Relaxed structures: amorphous Si72Al20Y8 oxynitride with 20% N

A learned potential made each cell by melting and quenching, and set its density. DFT then relaxed only the atoms.

A cell of the glass (Al6N10O41Si22Y2), relaxed in r2SCAN:
81
Lattice="10.2187 0 0 0 10.2187 0 0 0 10.2187" pbc="T T T"
Si 5.596 8.813 0.052
O 3.91 5.179 0.531
O 9.015 3.073 0.582
N 6.123 3.679 0.551
O 0.204 8.311 0.622
Al 9.829 4.745 1.115
Si 7.511 3.337 1.505
Si 4.953 4.492 1.559
O 5.518 8.744 1.664
O 1.189 4.49 1.816
O 2.773 8.794 1.827
Y 8.16 9.265 1.783
Si 1.24 8.374 1.902
N 8.263 4.739 2.126
O 7.958 7.351 2.238
O 4.206 3.255 2.318
O 2.358 1.233 2.528
O 7.234 2.1 2.577
O 1.082 6.959 2.658
O 0.388 9.596 2.675
N 5.668 5.613 2.768
Al 4.216 9.212 2.808
Si 7.391 5.982 2.864
Si 1.615 5.454 3.023
Si 3.661 2.01 3.167
N 4.848 0.76 3.335
Si 1.414 0.365 3.532
O 3.166 5.541 3.485
O 7.542 9.994 3.749
Si 6.508 1.087 3.762
Si 4.568 6.185 3.983
O 4.221 7.829 4.143
O 0.778 4.953 4.305
O 0.507 1.366 4.371
O 2.937 2.769 4.447
O 2.352 9.627 4.426
O 7.634 6.174 4.478
N 6.732 1.368 5.443
Al 2.834 8.282 5.426
O 4.96 5.764 5.535
O 1.651 7.022 5.672
Si 0.964 5.582 5.777
Si 8.293 6.74 5.819
Al 7.962 10.091 5.836
Si 0.25 1.664 5.94
O 9.615 3.05 5.872
O 8.417 8.32 5.896
Si 2.88 3.068 6.022
O 4.485 2.974 6.365
N 9.503 5.626 6.399
O 9.487 0.528 6.477
Si 6.084 2.489 6.521
N 6.996 4.027 6.45
O 2.133 4.555 6.521
Si 8.725 4.073 6.727
N 1.795 1.941 6.786
Si 5.906 5.31 6.805
O 7.02 6.603 7.04
O 3.412 8.76 6.97
O 7.198 9.714 7.633
O 5.026 4.926 8.139
N 6.121 2.017 8.175
Al 7.616 8.012 8.173
O 8.961 3.602 8.285
Si 2.137 1.727 8.487
Si 2.908 8.837 8.501
O 9.259 7.771 8.611
Si 7.006 0.718 8.74
O 2.348 0.156 8.818
N 1.906 7.491 8.892
O 3.321 2.818 8.952
Al 5.175 3.321 9.139
Y 2.631 5.312 9.135
O 8.535 1.091 9.252
O 0.773 2.221 9.298
Si 9.399 2.447 9.312
O 4.241 8.749 9.45
Si 0.318 7.348 9.469
O 6.702 7.816 9.652
O 0.225 5.741 9.949
O 6.408 0.065 10.123

A cell of the glass (Al6N10O39Si21Y2), relaxed in r2SCAN:
78
Lattice="10.0862 0 0 0 10.0862 0 0 0 10.0862" pbc="T T T"
O 1.344 2.524 0.002
Al 9.869 1.165 0.079
O 3.912 3.075 0.289
N 6.692 3.371 0.541
O 8.637 1.832 0.991
O 2.351 8.117 0.979
Si 2.618 2.483 1.097
Si 6.785 4.978 1.102
O 6.058 0.807 1.218
O 2.967 0.846 1.281
O 9.704 7.498 1.302
Si 9.181 9.041 1.276
N 0.461 10.062 1.302
O 8.337 5.364 1.368
Si 7.189 2.062 1.588
Al 6.215 9.059 1.626
Si 1.993 9.576 1.764
O 7.86 9.133 2.163
O 2.246 3.338 2.379
O 5.902 5.17 2.421
Si 9.324 6.243 2.365
Al 2.143 7.175 2.586
O 5.358 7.825 2.576
N 0.854 5.763 2.713
O 7.307 2.409 3.143
N 3.374 5.901 3.106
Si 5.003 6.341 3.104
Si 2.104 4.719 3.302
N 2.134 8.871 3.316
O 8.41 6.695 3.597
O 3.765 0.581 4.216
O 4.787 3.195 4.241
O 5.687 6.021 4.654
O 1.968 4.081 4.828
Si 2.781 9.459 4.755
Al 7.378 2.428 4.899
Si 4.624 1.706 4.996
Al 7.427 6.873 5.013
Si 5.342 4.45 5.216
N 6.152 1.114 5.438
O 6.686 8.404 5.434
O 3.75 8.33 5.558
O 6.76 3.911 5.661
O 8.756 2.104 5.938
O 1.723 9.927 5.882
Si 2.833 3.625 6.133
O 3.577 2.173 6.173
O 4.063 4.713 6.217
Si 6.57 9.77 6.248
O 8.336 6.202 6.304
Si 4.202 8.32 7.114
N 8.004 9.879 7.239
Si 8.612 1.412 7.361
O 5.187 9.667 7.357
O 1.879 3.459 7.47
Al 1.554 9.692 7.579
O 5.105 7.156 7.79
Si 8.576 5.945 7.858
O 2.838 8.442 8.012
O 0.224 8.622 8.161
N 10.084 1.407 8.275
O 7.344 1.993 8.338
O 2.568 0.957 8.433
Si 1.489 2.215 8.419
O 5.29 3.571 8.439
O 7.858 4.568 8.362
O 0.007 5.87 8.355
Si 8.665 8.781 8.383
N 7.766 7.325 8.644
Si 6.885 3.443 8.902
Si 6.094 7.224 9.121
Y 1.599 6.876 9.241
Y 4.84 0.834 9.35
O 3.142 5.355 9.296
Si 4.474 4.541 9.542
O 8.655 9.565 9.843
N 5.778 5.732 9.962
O 5.736 8.626 9.988

A cell of the glass (Al6N10O39Si21Y2), relaxed in r2SCAN:
78
Lattice="10.0862 0 0 0 10.0862 0 0 0 10.0862" pbc="T T T"
O 9.117 3.997 0.043
N 0.812 6.32 -0.001
Si 1.265 0.58 0.075
Si 2.188 5.3 0.213
O 9.978 1.561 0.334
O 3.531 6.059 0.619
O 0.658 9.405 0.808
O 2.4 1.407 0.852
N 8.674 7.765 0.975
Al 5.063 6.627 1.2
N 1.558 4.019 1.278
Si 0.044 7.029 1.341
Y 8.712 9.984 1.342
Si 9.934 4.148 1.474
Si 2.31 2.622 1.948
O 5.747 5.235 1.961
O 5.051 8.146 2.051
O 9.596 5.634 2.176
O 3.862 2.845 2.301
O 1.105 7.559 2.465
O 9.174 3.34 2.641
O 5.22 0.637 2.898
O 7.258 9.137 3.01
Si 5.569 9.146 3.182
O 1.522 2.172 3.327
Si 4.732 2.086 3.456
Si 5.883 4.784 3.486
O 9.731 9.405 3.517
Al 8.846 4.782 3.647
Si 1.156 8.66 3.63
O 2.245 9.86 3.627
O 5.917 3.145 3.721
O 7.277 5.283 4.079
O 4.619 5.44 4.334
Si 8.276 9.3 4.277
Si 2.154 1.185 4.487
O 7.879 0.715 4.747
O 5.302 8.741 4.699
N 3.72 1.879 4.835
O 1.407 7.868 4.985
O 9.743 5.062 5.087
O 8.317 8.158 5.374
O 8.904 2.82 5.857
Si 4.342 5.514 5.924
N 1.456 0.827 6.047
Si 8 1.502 6.148
Si 3.794 2.686 6.384
Si 9.232 4.351 6.413
N 2.755 6.017 6.42
Si 2.101 7.627 6.431
Al 5.119 8.435 6.393
O 2.252 3.339 6.55
N 4.755 4.051 6.709
O 5.346 6.63 6.671
N 3.325 8.795 6.847
O 6.67 1.703 7.002
Al 8.213 8.615 7.02
Si 2.696 0.24 7.24
N 8.859 0.305 7.221
Si 2.038 4.738 7.302
O 7.998 4.787 7.336
O 6.497 9.113 7.32
Si 0.353 1.014 7.38
O 3.846 1.403 7.434
O 0.837 7.705 7.438
O 0.378 5.008 7.471
O 9.978 2.482 8.073
Y 6.144 5.106 8.141
Al 7.077 0.547 8.334
O 8.452 7.407 8.378
N 1.51 0.393 8.497
Al 0.038 6.591 8.463
O 2.523 4.627 8.839
O 7.633 1.873 9.449
Si 9.091 2.534 9.439
O 7.261 9.417 9.72
O 6.257 6.819 9.821
Si 7.584 7.794 9.825

A cell of the glass (Al5N10O39Si21Y3), relaxed in r2SCAN:
78
Lattice="10.1226 0 0 0 10.1226 0 0 0 10.1226" pbc="T T T"
Al 1.809 3.288 0.028
O 5.03 0.398 0.339
O 2.94 4.567 0.319
O 5.165 6.326 0.267
Al 4.391 2.044 0.422
O 2.925 7.274 0.388
N 8.806 0.039 0.5
Al 7.137 3.569 0.524
Si 3.68 5.864 0.747
O 1.035 8.828 0.805
O 8.29 4.79 0.981
Al 9.571 5.946 1.184
Si 9.723 9.179 1.441
Y 4.768 8.56 1.546
O 1.016 2.92 1.595
Y 9.075 1.945 1.801
O 3.677 2.077 1.95
O 9.065 7.654 1.984
O 6.831 2.653 2.101
O 6.708 8.644 2.155
O 3.922 5.989 2.33
O 0.616 5.403 2.416
N 9.956 0.049 2.883
Si 1.075 3.956 2.896
Si 7.695 7.793 3.029
O 7.214 6.327 3.444
Si 3.459 2.312 3.487
O 4.251 8.487 3.627
Si 6.554 2.49 3.703
N 2.653 3.884 3.685
O 9.969 3.227 3.756
Si 3.654 5.33 3.765
O 1.683 8.716 3.809
Si 1.167 0.096 4.047
O 2.378 1.186 4.016
O 4.995 2.189 4.12
N 7.915 1.454 4.192
Si 8.853 0.027 4.293
O 8.151 8.698 4.32
N 7.338 3.801 4.527
Si 3.002 8.096 4.506
O 2.753 6.455 4.629
N 4.978 5.147 4.722
Si 6.63 5.36 4.653
Si 8.748 2.906 4.835
N 0.055 0.313 5.361
O 7.247 6.043 5.982
O 2.915 8.696 6.003
O 9.446 2.707 6.261
Y 3.488 5.322 6.63
Si 0.163 1.36 6.75
O 1.718 1.637 6.999
O 4.287 3.06 7.343
Si 7.644 5.465 7.433
O 1.683 5.626 7.526
Si 3.349 8.743 7.549
O 6.954 3.98 7.635
O 9.216 5.366 7.574
O 4.301 7.393 7.679
Al 3.235 1.66 7.817
N 4.198 0.054 7.899
O 9.485 0.812 8.045
O 4.907 5.288 8.232
Si 5.467 3.743 8.287
O 6.929 0.491 8.54
Si 0.435 5.313 8.483
O 7.048 6.548 8.48
O 2.008 8.509 8.467
Si 5.482 6.842 8.814
Si 5.51 9.975 8.979
O 0.577 3.826 9.103
Si 8.37 0.874 9.235
O 5.685 8.422 9.399
O 2.897 2.049 9.522
N 5.562 3.213 9.843
N 0.356 6.493 9.758
Si 1.494 7.735 9.81
O 8.261 2.377 9.899

A cell of the glass (Al6N10O41Si22Y2), relaxed in r2SCAN:
81
Lattice="10.2187 0 0 0 10.2187 0 0 0 10.2187" pbc="T T T"
N 6.225 3.915 0.194
Si 4.506 4.183 0.182
O 6.207 0.749 0.447
O 10.1 7.001 0.357
O 7.897 8.907 0.838
O 4.168 2.697 0.943
Al 5.993 2.274 1.15
Al 9.489 9.436 1.211
O 3.911 5.211 1.278
Si 0.289 1.868 1.381
O 2.301 7.656 1.395
Y 7.022 6.787 1.485
Si 0.871 7.101 1.662
O 1.749 1.356 1.765
O 5.318 7.618 1.892
O 9.439 0.766 1.977
Al 3.032 2.308 2.338
O 10.047 3.156 2.334
O 0.622 5.731 2.386
Al 3.706 7.801 2.49
O 10.186 8.353 2.474
O 6.642 2.21 2.815
Si 3.624 4.986 2.924
N 2.343 3.855 3.096
Si 0.717 4.304 3.147
O 3.424 9.331 3.229
O 4.278 1.592 3.407
O 4.969 4.16 3.367
O 7.948 6.203 3.358
O 3.425 6.417 3.562
Si 5.58 2.78 3.971
Si 9.839 8.655 4.132
Si 4.105 0.11 4.246
Y 8.692 1.95 4.184
O 8.396 9.379 4.193
O 9.891 4.607 4.393
Si 8.909 5.915 4.611
O 0.73 9.63 4.705
O 5.563 9.854 4.688
O 9.905 7.215 4.81
O 7.065 3.461 4.897
O 0.381 2.193 5.093
O 3.039 0.446 5.447
Al 7.075 9.453 5.403
O 5.052 2.486 5.528
O 7.648 0.861 6.047
Si 1.723 9.883 5.991
O 8.276 5.779 6.121
Si 6.089 3.522 6.255
O 5.293 4.939 6.431
O 2.238 8.392 6.359
Si 0.879 2.208 6.612
N 6.944 8.123 6.734
O 2.185 3.146 7.024
O 2.41 5.777 7.038
N 0.931 0.577 7.214
Si 7.808 6.772 7.33
O 5.645 0.098 7.535
O 9.87 2.842 7.532
Si 2.691 7.331 7.454
Si 7.019 1.117 7.562
N 6.756 2.894 7.722
N 4.407 7.394 7.734
Si 5.062 5.753 7.84
Si 5.692 8.655 7.79
Si 2.438 4.443 7.979
O 9.162 7.303 8.162
N 6.743 5.774 8.402
N 8.05 0.42 8.742
Al 9.945 0.645 8.693
O 1.634 7.594 8.679
N 3.99 4.653 8.799
Si 10.092 3.44 9.04
Si 7.138 4.134 8.97
O 1.179 4.44 9.047
Si 0.122 7.77 9.162
O 8.719 4.243 9.371
O 6.155 8.62 9.355
O 0.014 9.352 9.748
N 0.078 2.039 9.943
Si 7.074 9.843 9.95

A cell of the glass (Al6N10O39Si21Y2), relaxed in r2SCAN:
78
Lattice="10.0862 0 0 0 10.0862 0 0 0 10.0862" pbc="T T T"
Si 2.501 0.611 0.142
Si 8.13 7.488 0.192
N 1.952 9.01 0.226
Al 5.68 9.649 0.155
O 5.038 7.82 0.31
N 9.534 2.976 0.516
O 7.359 8.845 0.726
O 2.032 3.879 1.099
O 6.031 0.815 1.379
O 8.055 6.335 1.376
N 4.726 3.365 1.501
O 2.402 0.71 1.798
O 3.615 5.853 1.811
Si 2.277 9.161 1.975
Si 5.969 2.294 2.113
Si 8.972 2.475 2.097
Si 3.272 4.312 2.068
Al 4.598 7.225 2.067
O 7.423 3.016 2.22
O 8.918 0.915 2.514
O 0.998 8.543 2.782
N 3.716 8.686 2.825
O 6.079 6.915 2.933
Y 7.267 9.721 2.899
Si 7.643 6.496 2.982
O 9.79 3.292 3.263
N 8.508 7.863 3.548
O 5.983 1.625 3.652
O 2.82 4.234 3.668
Si 10.023 8.274 3.918
N 7.921 5.168 4.106
Si 4.097 9.303 4.439
Si 9.312 4.121 4.554
O 5.746 9.167 4.649
N 3.764 0.941 4.787
O 5.51 3.649 5.048
Si 5.193 1.949 5.062
Si 2.219 4.349 5.201
Si 6.912 4.433 5.303
O 0.387 8.538 5.382
N 0.544 4.557 5.485
O 8.122 3.224 5.553
O 3.446 8.407 5.646
O 1.119 1.011 5.945
Si 2.649 1.423 6.026
O 2.82 3.049 5.987
O 2.616 5.632 6.235
O 8.387 0.154 6.253
Al 0.057 9.856 6.512
N 5.906 1.447 6.557
Al 7.764 1.775 6.686
O 6.874 5.358 6.659
Y 6.489 9.073 6.682
Al 3.135 7.212 6.892
O 9.355 6.329 7.2
Al 0.833 5.452 7.301
O 3.38 0.867 7.392
Si 7.973 5.848 7.817
O 4.691 7.296 7.78
Si 4.795 1.242 8.124
O 1.729 7.142 8.097
O 0.391 9.4 8.126
O 8.479 2.148 8.183
O 5.961 0.024 8.54
O 4.658 2.786 8.702
O 1.024 4.295 8.674
O 8.316 4.672 8.829
N 7.168 7.062 8.812
Si 5.454 6.797 9.127
Si 0.927 8.267 9.111
Si 8.313 3.172 9.398
O 5.171 5.248 9.524
O 1.731 1.849 9.557
O 4.075 0.526 9.759
Si 5.279 3.664 9.918
O 9.7 7.6 9.865
O 6.78 3.057 9.951
Si 1.078 3.316 9.968
